Relaxed point defects in VPd2O6 (P42/mnm)

Each is one defect in a periodic cell, named by the atoms that it adds and removes. Nearby atoms may have rearranged, and its site needn't be the most stable one. Unless it was free, the lattice is the bulk crystal's, which may come from another functional.

One O vacancy (O71Pd24V12, net moment 2.1 μB), relaxed in r2SCAN:
107
Lattice="-4.5224 9.0424 0 -4.5224 0 -9.1054 -13.5671 0 0" pbc="T T T"
V -13.535 0.001 -9.1
O -12.203 1.36 -9.101
O -14.936 3.149 -9.103
O -19.472 3.197 -9.103
V -18.093 4.54 -9.099
V -13.598 4.48 -9.101
O -12.245 5.844 -9.104
O -16.729 5.878 -9.101
O -10.444 7.644 -9.104
O -14.906 7.68 -9.097
O -14.428 0.843 -7.698
O -9.898 0.86 -7.655
O -5.309 0.904 -7.701
O -17.249 3.648 -7.698
O -8.2 3.651 -7.662
O -18.95 5.382 -7.655
O -9.919 5.361 -7.656
O -17.211 8.193 -7.657
O -8.144 8.259 -7.704
Pd -15.838 2.246 -7.646
Pd -11.303 2.268 -7.57
Pd -6.78 2.261 -7.592
O -12.728 3.649 -7.631
O -14.433 5.351 -7.632
Pd -11.343 6.746 -7.561
Pd -20.347 6.793 -7.598
Pd -15.817 6.773 -7.571
O -12.719 8.179 -7.646
Pd -13.558 0.01 -6.085
Pd -4.504 0.016 -6.088
Pd -18.088 4.513 -6.086
Pd -9.037 4.528 -6.085
Pd -13.571 9.038 -6.072
O -16.666 1.41 -6.013
O -12.159 1.428 -5.992
O -7.632 1.394 -6.002
O -10.442 3.113 -5.988
O -5.923 3.11 -6.014
Pd -13.55 4.533 -6.032
O -16.673 5.914 -5.989
O -12.161 5.915 -5.992
O -7.647 5.948 -6.018
O -19.481 7.64 -6.014
O -14.972 7.633 -5.993
O -10.458 7.646 -6.016
O -14.927 3.162 -5.78
O -5.417 0.907 -4.559
V -15.813 2.274 -4.587
V -6.774 2.253 -4.563
O -17.207 3.589 -4.554
O -8.083 3.656 -4.576
O -5.432 5.431 -4.556
O -9.912 5.476 -4.572
V -6.757 6.799 -4.576
O -8.128 8.14 -4.56
O -14.486 0.879 -4.549
O -9.971 0.876 -4.546
V -11.276 2.268 -4.499
O -12.635 3.636 -4.521
O -14.434 5.472 -4.523
V -15.835 6.787 -4.537
V -11.293 6.815 -4.54
O -17.182 8.14 -4.544
O -12.654 8.132 -4.549
O -10.382 3.15 -3.311
O -12.157 1.415 -3.089
O -7.645 1.411 -3.112
O -3.087 1.402 -3.098
O -14.975 3.124 -3.1
O -5.928 3.109 -3.108
Pd -9.021 4.538 -3.063
O -16.694 5.933 -3.1
O -12.142 5.917 -3.093
O -7.645 5.93 -3.11
O -14.974 7.643 -3.088
O -10.442 7.644 -3.101
O -5.928 7.634 -3.095
Pd -13.557 0.013 -3.021
Pd -9.045 -0.001 -3.011
Pd -4.509 0.007 -3.031
Pd -13.559 4.523 -3.002
Pd -4.528 4.514 -3.034
Pd -11.319 2.242 -1.451
Pd -6.785 2.262 -1.528
Pd -2.253 2.268 -1.516
O -8.205 3.651 -1.467
O -3.675 3.653 -1.452
O -9.909 5.35 -1.464
O -5.391 5.364 -1.456
Pd -6.818 6.747 -1.544
Pd -15.829 6.792 -1.512
Pd -11.292 6.775 -1.518
O -8.196 8.178 -1.455
O -9.907 0.842 -1.402
O -14.359 0.903 -1.406
O -5.373 0.858 -1.445
O -12.73 3.644 -1.394
O -14.433 5.381 -1.439
O -12.689 8.193 -1.441
O -17.192 8.258 -1.404
O -3.147 1.329 -0.002
O -5.881 3.171 0
V -4.533 4.505 -0.005
O -3.196 5.894 0.001
O -14.893 7.673 -0.003
V -4.698 8.874 -0.001
V -9.054 9.037 0.001
